Relaxed structures: Fm-3m LaS(100) on P-6m2 NbN(10-10)

1 cell of LaS(100) on 2 of NbN(10-10), with [01-1] along [1-213]; the film is strained by +0.5% and −2.1% in the plane and +0.4% along its normal. The learned potential PET-MAD placed the film on the substrate, for up to three pairs of terminations. DFT then relaxed up to 6 Å on each side of the interface, with the rest of the substrate held and the rest of the film rigid, and the same atoms of each slab alone.

The interface (4 La, 10 N, 10 Nb and 4 S atoms), relaxed in r2SCAN+rVV10:
28
Lattice="2.8728 2.9481 0 -2.8728 2.9481 0 0 0 35.84" pbc="T T F"
Nb 0 2.946 6.587
Nb 0 5.895 6.587
N -1.439 4.419 7.429
N 1.434 4.419 7.429
Nb -0.001 1.473 9.113
Nb -0.001 4.421 9.113
N -1.439 2.947 9.974
N 1.434 2.947 9.974
Nb 0 0 11.678
Nb 0 2.948 11.678
N -1.436 1.474 12.529
N 1.436 1.474 12.529
Nb 0 1.48 14.233
Nb 0 4.433 14.235
N -1.44 2.96 15.089
N 1.44 2.96 15.089
Nb 0 0.019 16.816
Nb 0 2.98 16.764
N -1.381 1.499 17.526
N 1.38 1.499 17.525
La -0.007 1.948 19.832
S -0.007 4.978 20.361
S -0.008 2.114 23.004
La -0.008 5.062 23.212
La -0.008 2.121 26.076
S -0.01 5.068 26.067
La -0.01 5.069 28.881
S -0.01 2.12 29.135

The strained slab of Fm-3m LaS(100) alone (4 La and 4 S atoms), relaxed in r2SCAN+rVV10:
8
Lattice="2.8728 2.9481 0 -2.8728 2.9481 0 0 0 22.4" pbc="T T F"
S -0.019 5.347 6.692
La -0.019 2.398 6.963
La -0.018 5.347 9.749
S -0.018 2.399 9.759
La -0.016 2.398 12.664
S -0.018 5.345 12.656
La -0.019 5.346 15.47
S -0.019 2.398 15.724
